Relaxed surfaces of KTe2Y2Th6Al14 (R-3m)

Miller indices refer to the conventional cell with roughly a = 4.4 Å, c = 111.9 Å. A slab's termination, or an adsorbate's site, needn't be the most stable one. Unless it was free, the lattice is the bulk crystal's, which may come from another functional.

A (0001) slab (28 Al, 2 K, 4 Te, 12 Th and 4 Y atoms), relaxed in RPBE:
50
Lattice="4.4393 0 0 0 7.6891 0 0 0 53.5745" pbc="T T F"
K 0 0.015 8.221
Te 0 2.601 10.344
Te 2.22 6.364 10.322
Y 2.22 1.291 12.045
Y 0 5.117 12.085
Al 2.22 3.845 14.145
Al 0 0.001 14.156
Al 0 2.565 14.311
Al 2.22 6.407 14.281
Th 2.22 1.279 16.299
Th 0 5.129 16.301
Al 0 0 18.405
Al 0 2.564 18.408
Al 2.22 3.844 18.403
Al 2.22 6.408 18.408
Th 2.22 1.283 20.5
Th 0 5.125 20.5
Al 0 0 22.592
Al 0 2.563 22.602
Al 2.22 3.845 22.593
Al 2.22 6.408 22.601
Th 2.22 1.281 24.692
Th 0 5.127 24.692
Al 0 0 26.783
Al 0 2.563 26.792
Al 2.22 3.844 26.782
Al 2.22 6.408 26.792
Th 2.22 1.282 28.882
Th 0 5.126 28.882
Al 0 0 30.973
Al 0 2.563 30.982
Al 2.22 3.844 30.974
Al 2.22 6.407 30.982
Th 2.22 1.28 33.075
Th 0 5.127 33.075
Al 0 -0.001 35.166
Al 0 2.563 35.17
Al 2.22 3.844 35.166
Al 2.22 6.408 35.172
Th 2.22 1.284 37.276
Th 0 5.124 37.273
Al 2.22 3.846 39.293
Al 0 7.687 39.264
Al 0 2.562 39.419
Al 2.22 6.408 39.429
Y 2.22 1.272 41.53
Y 0 5.136 41.489
Te 0 7.651 43.231
Te 2.22 3.888 43.252
K 0 2.548 45.353

A (0001) slab with O added as an adsorbate (56 Al, 4 K, 1 O, 8 Te, 24 Th and 8 Y atoms), relaxed in RPBE with the first 94 atoms held:
101
Lattice="4.4393 7.6891 0 -4.4393 7.6891 0 0 0 53.5745" pbc="T T F"
K 0 0.015 6.971
K 0 7.705 6.971
Te 0 2.601 9.094
Te -2.22 6.364 9.072
Te 2.22 6.364 9.072
Te 0 10.29 9.094
Y 0 5.117 10.835
Y -2.22 8.981 10.795
Y 2.22 8.981 10.795
Y 0 12.806 10.835
Al 0 0.001 12.906
Al -2.22 3.845 12.895
Al 2.22 3.845 12.895
Al 0 7.69 12.906
Al -2.22 6.407 13.031
Al 2.22 6.407 13.031
Al 0 2.565 13.061
Al 0 10.254 13.061
Th -2.22 8.969 15.049
Th 2.22 8.969 15.049
Th 0 5.129 15.051
Th 0 12.818 15.051
Al 0 0 17.155
Al 0 2.564 17.158
Al -2.22 3.844 17.153
Al 2.22 3.844 17.153
Al -2.22 6.408 17.158
Al 2.22 6.408 17.158
Al 0 7.689 17.155
Al 0 10.253 17.158
Th 0 5.125 19.25
Th -2.22 8.972 19.25
Th 2.22 8.972 19.25
Th 0 12.814 19.25
Al 0 0 21.342
Al -2.22 3.845 21.343
Al 2.22 3.845 21.343
Al 0 7.689 21.342
Al 0 2.563 21.352
Al -2.22 6.408 21.351
Al 2.22 6.408 21.351
Al 0 10.253 21.352
Th 0 5.127 23.442
Th -2.22 8.97 23.442
Th 2.22 8.97 23.442
Th 0 12.816 23.442
Al 0 0 25.533
Al 0 2.563 25.542
Al -2.22 3.844 25.532
Al 2.22 3.844 25.532
Al -2.22 6.408 25.542
Al 2.22 6.408 25.542
Al 0 7.689 25.533
Al 0 10.253 25.542
Th 0 5.126 27.632
Th -2.22 8.971 27.632
Th 2.22 8.971 27.632
Th 0 12.815 27.632
Al 0 0 29.723
Al 0 2.563 29.732
Al -2.22 3.844 29.724
Al 2.22 3.844 29.724
Al -2.22 6.407 29.732
Al 2.22 6.407 29.732
Al 0 7.689 29.723
Al 0 10.252 29.732
Th 0 5.127 31.825
Th -2.22 8.969 31.825
Th 2.22 8.969 31.825
Th 0 12.816 31.825
Al 0 -0.001 33.916
Al 0 2.563 33.92
Al -2.22 3.844 33.916
Al 2.22 3.844 33.916
Al -2.22 6.408 33.922
Al 2.22 6.408 33.922
Al 0 7.688 33.916
Al 0 10.252 33.92
Th 0 5.124 36.023
Th -2.22 8.973 36.026
Th 2.22 8.973 36.026
Th 0 12.813 36.023
Al -2.22 3.846 38.043
Al 2.22 3.846 38.043
Al 0 7.687 38.014
Al 0 15.376 38.014
Al 0 2.562 38.169
Al -2.22 6.408 38.179
Al 2.22 6.408 38.179
Al 0 10.251 38.169
Y 0 5.136 40.239
Y 0 12.825 40.239
Y -2.22 8.961 40.28
Y 2.22 8.961 40.28
O -2.22 5.143 39.507
Te -0.024 7.616 41.969
Te -2.22 11.53 42.023
Te 0.024 15.305 41.969
Te 2.22 11.379 42.198
K 0.064 2.434 44.169
K -0.064 10.123 44.169
